Relaxed structures from a DFT study of interstitial O near the interface of amorphous HfO2 on amorphous InGaZn4O7

They can include metastable forms and reference structures, such as a clean host or a free molecule. Learned potentials proposed many of the starting structures, and made any amorphous part.

A periodic cell (Ga11Hf40In11O158Zn44), relaxed in r2SCAN:
264
Lattice="11 0 0 0 11 0 0 0 26.5684" pbc="T T T"
O 4.38 8.611 0.164
O 10.955 7.108 0.548
O 2.949 6.464 0.687
In 1.5 2.484 0.854
O 6.779 8.955 0.908
O 9.722 9.489 0.864
Zn 7.357 7.098 1.109
Zn 0.171 10.761 1.058
O 6.186 5.537 1.31
Zn 5.924 1.781 1.43
O 1.298 4.443 1.485
Zn 2.867 8.342 1.503
O 1.866 9.94 1.517
O 5.188 10.967 1.541
In 7.996 10.497 1.582
O 10.898 1.541 2.03
Zn 4.447 6.006 1.982
Zn 3.342 0.029 2.161
Zn 10.197 7.93 2.169
O 7.835 1.424 2.322
O 2.667 1.839 2.473
Zn 5.551 9.104 2.51
O 5.474 3.216 2.622
O 8.97 4.106 2.625
Zn 6.998 4.358 2.641
Ga 9.342 2.339 2.766
O 8.46 7.237 2.756
O 4.256 7.769 2.897
Zn 1.502 5.144 3.226
O 3.479 5.383 3.61
O 0.16 6.496 3.63
O 7.071 9.928 3.567
Zn 1.027 1.811 3.717
In 3.771 3.193 3.734
O 10.305 9.158 3.89
O 4.009 10.534 4.005
In 9.117 5.688 4.082
Zn 5.805 0.201 4.359
O 1.758 3.491 4.445
Zn 8.245 8.671 4.427
O 10.005 1.858 4.509
O 7.183 4.85 4.571
Ga 3.638 6.986 4.648
O 2.224 8.314 4.576
Zn 10.186 10.919 4.707
Ga 0.437 7.937 4.758
O 5.048 2 5.008
O 1.305 0.27 5.095
Ga 2.766 9.991 5.171
Zn 6.393 3.32 5.322
O 8.348 7.177 5.618
O 5.11 7.359 5.686
O 10.13 4.939 5.829
Zn 1.132 4.663 5.93
Zn 6.586 6.113 6.018
Zn 9.626 3.058 6.084
O 8.938 10.35 6.078
O 2.473 6.053 6.276
O 6.032 10.818 6.365
Ga 1.216 1.335 6.638
O 0.14 7.914 6.568
O 7.818 2.375 6.664
O 5.383 4.45 6.711
Zn 5.382 8.958 6.725
Zn 4.708 1.288 6.759
Ga 7.724 0.457 6.89
O 0.519 2.987 6.945
O 3.321 9.462 6.887
In 9.531 6.552 7.277
O 2.886 1.102 7.398
Zn 10.239 9.542 7.365
Zn 3.831 5.268 7.559
Zn 2.018 7.585 7.598
O 0.113 0.295 7.698
O 7.708 5.515 7.842
In 6.676 3.627 8.216
O 6.357 8.328 8.318
O 5.268 2.005 8.507
Ga 2.676 10.412 8.46
O 7.707 0.214 8.704
Zn 0.728 3.908 8.739
O 10.757 5.589 8.713
O 9.42 8.383 8.747
O 1.454 9.057 8.842
O 2.674 4.128 8.947
O 3.501 6.852 8.863
Zn 3.305 2.307 9.166
Ga 0.255 0.941 9.429
Zn 5.779 0.441 9.515
In 6.776 6.45 9.47
Zn 4.627 8.303 9.461
O 5.409 4.863 9.588
O 4.208 10.21 9.59
O 2.05 0.732 9.809
O 10.741 2.621 9.813
In 7.714 9.315 9.793
O 7.48 3.095 10.232
In 10.929 8.972 10.318
Zn 8.323 1.318 10.364
Ga 10.273 5.919 10.428
O 10.083 10.932 10.379
In 3.5 5.429 10.547
O 8.417 6.137 10.814
O 6.126 7.976 10.808
Zn 5.645 3.079 10.924
O 4.018 2.066 11.04
O 6.904 0.02 11.071
O 0.426 7.145 11.157
O 8.941 8.91 11.503
In 3.32 10.977 11.522
Zn 8.342 4.282 11.576
O 10.36 4.564 11.702
Zn 10.734 2.654 11.774
O 3.698 7.08 11.9
O 1.548 9.831 11.931
O 5.292 4.625 12.034
O 2.268 4.647 12.125
Zn 2.026 7.972 12.137
O 9.032 1.638 12.296
Zn 9.391 10.672 12.255
Zn 2.717 2.705 12.402
Zn 8.318 7.388 12.495
Ga 5.197 7.978 12.482
O 4.731 9.764 12.577
Zn 6.358 10.864 12.924
O 0.986 1.853 12.975
Zn 0.418 5.544 13.049
O 6.57 7.151 13.422
O 3.681 0.943 13.473
O 8.123 4.167 13.516
O 4.965 4.334 13.464
Zn 1.036 10.899 13.684
O 6.447 1.74 13.755
Zn 3.155 5.151 13.799
O 1.41 7.138 13.783
Ga 8.208 2.342 13.85
O 9.565 6.683 13.859
O 10.186 10.016 13.886
Zn 6.548 5.239 13.983
Zn 10.736 8.17 14.317
O 7.103 9.707 14.318
O 2.889 3.185 14.419
O 10.881 4.307 14.639
Zn 4.065 10.257 14.578
Hf 4.729 2.213 14.76
O 4.478 8.226 14.758
O 2.161 9.778 14.904
Hf 1.054 2.709 14.996
O 9.269 1.595 15.163
Hf 9.262 5.311 15.376
Hf 8.717 10.403 15.369
Hf 2.553 7.772 15.452
Hf 6.478 7.92 15.531
O 0.908 0.879 15.613
O 2.958 5.793 15.592
O 7.266 5.982 15.645
O 4.716 0.687 16.055
O 5.011 3.77 16.09
O 0.597 8.031 16.149
O 8.453 8.405 16.083
O 8.149 3.813 16.219
O 7.5 0.53 16.554
O 10.188 10.074 16.661
O 1.776 3.318 16.819
Hf 1.263 10.308 16.876
O 5.349 6.593 17.028
O 5.861 9.135 17.036
O 9.806 6.08 17.139
Hf 8.699 2.124 17.227
Hf 3.324 4.636 17.225
O 2.861 8.789 17.23
Hf 6.556 4.758 17.387
Hf 10.042 8.093 17.459
Hf 5.829 0.093 17.703
O 1.903 0.721 18.093
O 10.217 3.563 18.054
Hf 4.447 7.935 18.215
O 10.11 1.086 18.318
O 7.216 2.887 18.339
O 2.978 6.259 18.418
Hf 0.866 2.325 18.526
O 4.877 4.297 18.552
O 7.659 5.823 18.747
O 0.278 9.417 18.66
O 8.701 8.68 18.92
O 7.467 0.291 19.027
O 4.712 9.89 18.996
O 5.067 1.502 19.228
O 2.305 3.823 19.211
Hf 9.54 5.132 19.207
O 0.282 6.866 19.367
Hf 9.341 10.618 19.575
O 5.604 7.429 19.856
Hf 4.171 3.24 20.126
Hf 1.816 5.687 20.142
Hf 7.189 1.994 20.33
Hf 7.632 7.704 20.319
O 8.63 3.643 20.387
Hf 1.035 8.776 20.387
O 0.609 2.01 20.531
O 2.367 10.324 20.569
Hf 4.328 10.975 20.584
O 2.707 7.58 20.714
O 10.919 4.676 20.752
O 8.962 1.126 20.862
O 8.951 6.413 20.954
O 5.884 3.416 21.133
O 10.852 10.35 21.065
O 3.311 1.678 21.205
O 3.55 4.987 21.233
O 8.33 9.521 21.295
O 6.141 0.526 21.449
Hf 9.989 2.748 21.587
Hf 4.667 7.38 21.701
Hf 1.56 0.725 21.854
O 4.679 9.45 21.922
O 10.935 7.986 22.071
O 6.684 7.998 22.182
O 1.379 5.919 22.347
Hf 10.191 5.903 22.498
O 7.845 2.538 22.684
O 5.743 5.885 22.652
Hf 6.569 10.048 22.737
Hf 9.868 9.868 22.86
O 10.819 1.149 22.965
O 1.704 3.232 22.963
Hf 6.529 4.068 22.993
O 1.619 9.723 23.01
O 10.279 3.942 23.221
Hf 2.925 4.657 23.178
O 3.56 7.262 23.394
O 8.259 5.483 23.459
Hf 1.534 7.71 23.456
O 4.61 3.478 23.65
O 8.265 10.884 23.576
O 2.369 0.981 23.791
O 8.823 8.261 23.787
Hf 7.089 7.077 24.11
O 5.711 0.592 24.247
Hf 0.516 2.465 24.507
O 10.949 6.723 24.474
O 6.041 8.89 24.525
Hf 7.746 1.506 24.67
O 10.768 9.674 24.745
Hf 4.055 1.872 24.867
Zn 9.121 4.147 24.921
O 2.448 5.661 24.892
O 7.166 3.571 24.99
Hf 1.833 10.423 25.005
O 9.529 2.091 25.133
O 5.582 6.112 25.267
O 2.139 8.407 25.284
Hf 3.89 7.155 25.504
O 2.383 2.913 25.582
Hf 9.846 8.09 25.643
O 10.965 4.107 25.749
O 3.651 0.022 25.792
O 8.187 6.984 25.91
O 0.813 0.871 26.057
Hf 5.547 10.174 26.086
O 7.269 0.395 26.334
Zn 5.885 4.394 26.271
O 5.084 2.6 26.405
Hf 1.087 5.621 26.431

A periodic cell (Ga11Hf40In11O158Zn44, charge +1, net moment 1 μB), relaxed in r2SCAN:
264
Lattice="11 0 0 0 11 0 0 0 26.5684" pbc="T T T"
O 4.396 8.618 0.136
O 10.947 7.119 0.563
O 2.955 6.474 0.657
In 1.442 2.527 0.853
O 6.764 8.967 0.926
O 9.704 9.494 0.881
Zn 0.132 10.793 1.046
Zn 7.335 7.11 1.125
O 6.167 5.552 1.32
Zn 5.901 1.797 1.44
Zn 2.859 8.371 1.443
O 1.874 9.984 1.368
O 1.28 4.489 1.479
O 5.171 10.986 1.518
In 7.981 10.506 1.605
O 10.833 1.573 2.023
Zn 4.413 6.008 1.976
Zn 3.316 0.067 2.124
Zn 10.149 7.92 2.187
O 7.777 1.443 2.315
O 2.606 1.857 2.472
Zn 5.526 9.139 2.514
O 5.363 3.255 2.558
O 8.874 4.125 2.686
Zn 6.901 4.365 2.71
Ga 9.278 2.362 2.784
O 8.406 7.26 2.793
O 4.223 7.802 2.87
Zn 1.451 5.179 3.227
O 3.436 5.42 3.616
O 7.03 9.957 3.586
Zn 0.967 1.841 3.712
In 3.712 3.214 3.74
O 0.092 6.503 3.654
O 10.254 9.173 3.902
O 3.97 10.578 3.982
In 9.018 5.714 4.129
Zn 5.764 0.241 4.373
O 1.698 3.524 4.441
O 9.943 1.874 4.517
Zn 8.2 8.711 4.49
O 7.059 4.883 4.628
Ga 3.609 7.049 4.6
O 2.177 8.351 4.557
Zn 10.138 10.937 4.714
Ga 0.392 7.951 4.764
O 5.015 2.067 5.022
O 1.257 0.296 5.079
Ga 2.727 10.03 5.154
Zn 6.358 3.361 5.495
O 8.248 7.197 5.683
O 5.033 7.378 5.715
Zn 1.022 4.693 5.915
O 10.023 4.959 5.864
Zn 9.544 3.067 6.108
Zn 6.506 6.138 6.111
O 8.876 10.365 6.079
O 2.356 6.09 6.272
O 5.986 10.849 6.375
Ga 1.167 1.359 6.625
O 0.072 7.929 6.567
O 7.751 2.415 6.722
Zn 5.349 8.984 6.74
Zn 4.655 1.317 6.761
Ga 7.682 0.498 6.903
O 0.445 3.001 6.923
O 5.333 4.492 6.896
O 3.287 9.495 6.867
In 9.445 6.569 7.327
O 2.833 1.131 7.384
Zn 10.198 9.56 7.356
Zn 3.687 5.292 7.474
Zn 1.956 7.64 7.563
O 0.067 0.31 7.682
O 7.607 5.519 7.988
O 6.334 8.338 8.349
In 6.553 3.646 8.45
Ga 2.643 10.458 8.435
O 5.199 2.007 8.519
O 7.703 0.262 8.711
Zn 0.639 3.904 8.708
O 10.695 5.594 8.72
O 9.416 8.395 8.754
O 1.433 9.096 8.817
O 2.601 4.136 8.883
O 3.481 6.881 8.852
Zn 3.299 2.348 9.226
Ga 0.204 0.944 9.412
Zn 4.612 8.35 9.444
Zn 5.763 0.477 9.527
In 6.7 6.453 9.618
O 4.172 10.246 9.572
O 2.007 0.773 9.807
O 10.646 2.618 9.781
In 7.734 9.323 9.765
O 5.354 4.854 10.074
In 10.952 8.98 10.334
Zn 8.252 1.324 10.447
O 7.36 3.085 10.42
O 10.071 10.933 10.403
In 3.301 5.476 10.452
Ga 10.275 5.947 10.45
O 8.421 6.158 10.861
O 6.009 7.993 10.864
O 6.899 10.917 11.016
O 3.993 2.093 11.093
O 0.521 7.13 11.083
Zn 5.569 3.26 11.443
O 8.943 8.9 11.511
In 3.292 10.973 11.482
Zn 8.391 4.294 11.585
Zn 10.714 2.644 11.721
O 10.399 4.57 11.693
O 1.552 9.776 11.899
O 2.253 4.577 12.063
O 3.685 6.859 12.096
Zn 2.052 7.939 12.176
Zn 9.446 10.652 12.285
O 9.027 1.614 12.378
Zn 2.63 2.651 12.411
Zn 8.31 7.403 12.544
Ga 5.134 7.902 12.577
O 4.657 9.717 12.589
Zn 6.436 10.57 12.826
O 0.892 1.855 12.982
Zn 0.544 5.443 13.059
O 6.055 1.525 13.181
O 5.089 4.033 13.212
O 6.551 7.03 13.412
O 3.409 0.839 13.487
O 8.231 4.239 13.522
Zn 3.422 5.098 13.615
Zn 1.142 10.878 13.7
O 1.415 7.085 13.785
O 9.555 6.751 13.898
O 10.238 10.003 13.91
Ga 8.564 2.48 13.98
Zn 6.475 5.077 13.96
Zn 10.819 8.151 14.334
O 7.183 9.589 14.278
O 6.796 1.962 14.386
O 2.832 3.154 14.384
O 10.895 4.346 14.635
Zn 4.057 10.208 14.563
Hf 4.676 2.246 14.67
O 4.526 8.182 14.717
O 2.179 9.619 14.869
Hf 0.945 2.634 15.015
O 9.687 1.804 15.27
Hf 9.276 5.354 15.354
O 3.099 5.699 15.445
Hf 8.787 10.223 15.409
Hf 2.582 7.652 15.46
Hf 6.496 7.831 15.525
O 1.12 0.784 15.598
O 7.234 5.892 15.606
O 4.779 0.624 15.928
O 5.005 3.714 16.08
O 8.489 8.327 16.127
O 8.208 3.789 16.21
O 0.669 7.849 16.19
O 7.67 0.504 16.494
O 10.324 9.954 16.63
O 1.754 3.287 16.795
Hf 1.378 10.261 16.901
O 5.385 6.608 17.004
O 5.924 9.131 16.998
Hf 3.334 4.583 17.136
Hf 8.8 2.122 17.242
O 9.799 6.024 17.178
O 2.934 8.783 17.195
Hf 6.585 4.714 17.369
Hf 10.167 8.009 17.529
Hf 5.898 0.087 17.615
O 1.986 0.699 18.117
O 10.248 3.511 18.114
Hf 4.493 7.941 18.197
O 10.197 1.015 18.297
O 7.259 2.877 18.315
O 2.964 6.235 18.296
Hf 0.921 2.289 18.54
O 4.879 4.297 18.509
O 7.652 5.792 18.745
O 0.375 9.395 18.677
O 8.77 8.669 18.926
O 4.758 9.922 18.926
O 7.513 0.29 18.973
O 5.113 1.512 19.188
O 2.323 3.808 19.192
Hf 9.537 5.109 19.206
O 0.279 6.861 19.316
Hf 9.374 10.607 19.574
O 5.645 7.445 19.837
Hf 4.197 3.242 20.087
Hf 1.849 5.686 20.067
Hf 7.203 1.991 20.288
Hf 7.665 7.708 20.309
O 8.63 3.64 20.402
Hf 1.089 8.785 20.411
O 0.635 2.006 20.544
Hf 4.366 10.986 20.532
O 2.771 7.572 20.604
O 2.41 10.316 20.589
O 10.94 4.683 20.744
O 8.976 1.129 20.837
O 8.969 6.404 20.95
O 5.904 3.411 21.111
O 10.884 10.355 21.072
O 3.34 1.675 21.178
O 3.57 5.002 21.183
O 8.353 9.526 21.291
O 6.171 0.525 21.414
Hf 10.004 2.74 21.581
Hf 4.693 7.389 21.673
Hf 1.593 0.723 21.86
O 4.718 9.454 21.875
O 10.955 7.987 22.077
O 6.713 7.994 22.171
O 1.41 5.949 22.311
Hf 10.232 5.899 22.47
O 5.758 5.885 22.634
O 7.872 2.539 22.698
Hf 6.595 10.049 22.711
Hf 9.898 9.866 22.868
O 10.841 1.16 22.964
O 1.755 3.255 22.972
Hf 6.542 4.066 22.965
O 1.628 9.724 23.032
Hf 2.965 4.695 23.138
O 10.319 3.944 23.209
O 3.573 7.285 23.364
O 8.284 5.47 23.47
Hf 1.538 7.709 23.483
O 4.632 3.488 23.632
O 8.29 10.887 23.567
O 2.367 0.992 23.805
O 8.842 8.261 23.788
Hf 7.11 7.084 24.103
O 5.736 0.604 24.224
Hf 0.557 2.475 24.494
O 10.96 6.718 24.491
O 6.056 8.893 24.505
Hf 7.747 1.493 24.664
Hf 4.059 1.888 24.845
O 10.777 9.678 24.764
Zn 9.14 4.132 24.885
O 2.458 5.681 24.858
O 7.179 3.573 24.989
Hf 1.844 10.429 25.047
O 9.536 2.128 25.119
O 5.601 6.109 25.251
O 2.149 8.405 25.299
Hf 3.914 7.16 25.479
O 2.419 2.909 25.609
O 10.997 4.104 25.743
Hf 9.844 8.099 25.659
O 3.68 0.039 25.769
O 8.174 7.012 25.923
O 0.799 0.9 26.047
Hf 5.566 10.18 26.068
O 7.299 0.37 26.318
Zn 5.92 4.417 26.277
O 5.158 2.606 26.368
Hf 1.092 5.654 26.409

A periodic cell (Ga11Hf40In11O158Zn44, charge +2), relaxed in r2SCAN:
264
Lattice="11 0 0 0 11 0 0 0 26.5684" pbc="T T T"
O 4.399 8.621 0.133
O 10.944 7.122 0.565
O 2.955 6.476 0.658
In 1.433 2.533 0.856
O 6.748 8.956 0.946
O 9.697 9.495 0.89
Zn 0.123 10.797 1.046
Zn 7.333 7.107 1.133
O 6.169 5.549 1.323
O 1.881 9.991 1.324
Zn 5.912 1.795 1.44
Zn 2.86 8.372 1.446
O 1.276 4.493 1.478
O 5.181 10.983 1.515
In 7.976 10.499 1.621
O 10.829 1.572 2.024
Zn 4.409 6.01 1.981
Zn 3.316 0.07 2.106
Zn 10.143 7.918 2.192
O 7.771 1.444 2.317
O 2.608 1.855 2.466
Zn 5.512 9.139 2.541
O 5.364 3.256 2.55
O 8.868 4.125 2.688
Zn 6.901 4.365 2.718
Ga 9.274 2.361 2.789
O 8.398 7.257 2.793
O 4.213 7.797 2.874
Zn 1.447 5.179 3.227
O 3.437 5.411 3.612
O 7.027 9.954 3.592
Zn 0.965 1.839 3.711
In 3.708 3.213 3.739
O 0.087 6.505 3.651
O 10.248 9.171 3.904
O 3.973 10.568 3.963
In 9.02 5.716 4.131
Zn 5.761 0.245 4.374
O 1.694 3.523 4.435
O 9.941 1.871 4.519
O 2.174 8.351 4.549
Zn 8.202 8.731 4.525
O 7.056 4.877 4.627
Ga 3.594 7.032 4.62
Zn 10.145 10.936 4.72
Ga 0.391 7.951 4.763
O 5.012 2.068 5.015
O 1.261 0.296 5.074
Ga 2.731 10.028 5.145
Zn 6.363 3.352 5.505
O 8.24 7.189 5.682
O 5.037 7.375 5.708
Zn 1.024 4.693 5.912
O 10.025 4.96 5.863
Zn 9.547 3.066 6.112
Zn 6.503 6.132 6.116
O 8.87 10.348 6.072
O 2.369 6.095 6.253
O 5.985 10.85 6.371
Ga 1.168 1.359 6.621
O 0.072 7.922 6.566
O 7.753 2.41 6.718
Zn 5.348 8.982 6.736
Zn 4.655 1.315 6.759
Ga 7.683 0.493 6.899
O 0.45 3.004 6.919
O 5.337 4.497 6.892
O 3.288 9.493 6.859
In 9.446 6.566 7.331
O 2.833 1.129 7.378
Zn 10.206 9.558 7.359
Zn 3.686 5.291 7.476
Zn 1.956 7.642 7.56
O 0.055 0.317 7.671
O 7.606 5.516 7.982
O 6.336 8.335 8.343
Ga 2.646 10.459 8.429
O 5.197 2.009 8.515
In 6.554 3.645 8.453
O 7.703 0.261 8.707
Zn 0.638 3.901 8.707
O 10.698 5.593 8.72
O 3.474 6.882 8.846
O 9.416 8.392 8.751
O 1.426 9.103 8.808
O 2.602 4.137 8.877
Zn 3.296 2.348 9.223
Ga 0.204 0.941 9.405
Zn 4.613 8.347 9.433
Zn 5.765 0.478 9.522
In 6.704 6.452 9.615
O 4.174 10.244 9.567
O 2.008 0.772 9.801
O 10.647 2.615 9.78
In 7.736 9.324 9.76
O 5.353 4.855 10.069
In 10.95 8.976 10.33
Zn 8.254 1.324 10.444
O 7.359 3.085 10.421
In 3.299 5.475 10.449
O 10.071 10.929 10.398
Ga 10.279 5.944 10.451
O 8.423 6.155 10.86
O 6.008 7.992 10.857
O 6.9 10.918 11.011
O 3.993 2.094 11.09
O 0.526 7.13 11.08
Zn 5.569 3.263 11.44
O 8.941 8.899 11.51
In 3.295 10.972 11.476
Zn 8.394 4.292 11.585
Zn 10.721 2.641 11.718
O 10.402 4.567 11.694
O 1.554 9.78 11.904
O 2.258 4.568 12.064
O 3.682 6.856 12.098
Zn 2.05 7.94 12.177
Zn 9.449 10.65 12.281
O 9.032 1.613 12.375
Zn 2.641 2.642 12.422
Zn 8.307 7.401 12.54
Ga 5.136 7.899 12.563
O 4.661 9.713 12.586
Zn 6.442 10.567 12.82
O 0.892 1.855 12.99
Zn 0.551 5.438 13.056
O 6.057 1.521 13.186
O 5.092 4.03 13.212
O 6.543 7.033 13.413
O 3.411 0.842 13.483
O 8.233 4.238 13.524
Zn 3.428 5.1 13.612
Zn 1.145 10.884 13.695
O 1.41 7.085 13.785
O 9.549 6.754 13.897
O 10.239 10.008 13.912
Ga 8.57 2.479 13.975
Zn 6.477 5.077 13.961
Zn 10.813 8.154 14.323
O 7.179 9.592 14.281
O 6.801 1.957 14.384
O 2.834 3.158 14.39
Zn 4.058 10.211 14.545
O 10.899 4.348 14.635
Hf 4.68 2.248 14.673
O 4.518 8.196 14.725
O 2.183 9.623 14.859
Hf 0.946 2.639 15.02
O 9.689 1.808 15.272
Hf 9.277 5.354 15.35
O 3.101 5.702 15.444
Hf 8.785 10.232 15.407
Hf 2.578 7.652 15.456
Hf 6.498 7.836 15.522
O 1.125 0.779 15.596
O 7.236 5.897 15.605
O 4.778 0.623 15.925
O 5.01 3.718 16.082
O 8.488 8.334 16.128
O 8.208 3.796 16.214
O 0.665 7.875 16.184
O 7.666 0.512 16.492
O 10.313 9.968 16.64
O 1.756 3.287 16.8
Hf 1.372 10.255 16.899
O 5.385 6.608 17.003
O 5.924 9.131 17
Hf 3.336 4.586 17.136
Hf 8.798 2.126 17.239
O 9.802 6.027 17.175
O 2.929 8.783 17.191
Hf 6.586 4.723 17.369
Hf 10.158 8.012 17.525
Hf 5.893 0.087 17.611
O 1.978 0.696 18.116
O 10.249 3.514 18.119
Hf 4.492 7.946 18.192
O 10.191 1.021 18.306
O 7.258 2.883 18.314
O 2.961 6.236 18.298
Hf 0.92 2.292 18.544
O 4.88 4.3 18.511
O 0.373 9.391 18.676
O 7.657 5.808 18.754
O 8.77 8.667 18.931
O 4.752 9.925 18.925
O 7.511 0.289 18.969
O 5.114 1.516 19.19
O 2.324 3.807 19.198
Hf 9.543 5.112 19.208
O 0.274 6.854 19.319
Hf 9.369 10.605 19.575
O 5.638 7.442 19.835
Hf 4.195 3.243 20.086
Hf 1.85 5.689 20.065
Hf 7.199 1.992 20.272
Hf 7.662 7.691 20.299
O 8.626 3.64 20.404
Hf 1.087 8.786 20.41
O 0.632 2.004 20.549
Hf 4.367 10.987 20.534
O 2.766 7.573 20.612
O 2.41 10.317 20.596
O 8.967 1.131 20.839
O 10.939 4.681 20.75
O 8.966 6.398 20.964
O 5.905 3.404 21.116
O 10.88 10.356 21.073
O 3.34 1.677 21.181
O 3.576 5.007 21.187
O 8.348 9.527 21.295
O 6.174 0.527 21.414
Hf 9.999 2.739 21.582
Hf 4.693 7.387 21.669
Hf 1.593 0.725 21.864
O 4.724 9.45 21.873
O 10.959 7.986 22.078
O 6.716 7.984 22.165
O 1.41 5.947 22.315
Hf 10.239 5.902 22.472
O 5.773 5.882 22.636
O 7.887 2.542 22.718
Hf 6.611 10.04 22.691
Hf 9.908 9.863 22.871
O 10.839 1.159 22.972
O 1.754 3.252 22.975
Hf 6.536 4.059 22.962
O 1.614 9.73 23.042
Hf 2.963 4.699 23.138
O 10.326 3.941 23.213
O 3.577 7.275 23.365
O 8.291 5.46 23.495
Hf 1.544 7.711 23.482
O 4.631 3.493 23.635
O 8.295 10.882 23.572
O 2.371 0.991 23.811
O 8.85 8.252 23.786
Hf 7.112 7.087 24.104
O 5.741 0.618 24.232
Hf 0.559 2.475 24.498
O 10.967 6.722 24.495
O 6.067 8.899 24.499
Hf 7.743 1.477 24.669
Hf 4.057 1.89 24.843
O 10.775 9.683 24.777
Zn 9.133 4.118 24.872
O 2.46 5.677 24.861
O 7.174 3.563 24.995
O 9.531 2.143 25.131
Hf 1.843 10.429 25.061
O 5.606 6.11 25.256
O 2.157 8.405 25.297
Hf 3.913 7.154 25.481
O 2.424 2.908 25.615
O -0.001 4.104 25.742
Hf 9.847 8.102 25.663
O 3.686 0.046 25.773
O 8.161 7.033 25.933
O 0.792 0.908 26.047
Hf 5.566 10.181 26.057
O 7.306 0.353 26.324
Zn 5.923 4.422 26.277
O 5.171 2.612 26.375
Hf 1.09 5.657 26.409
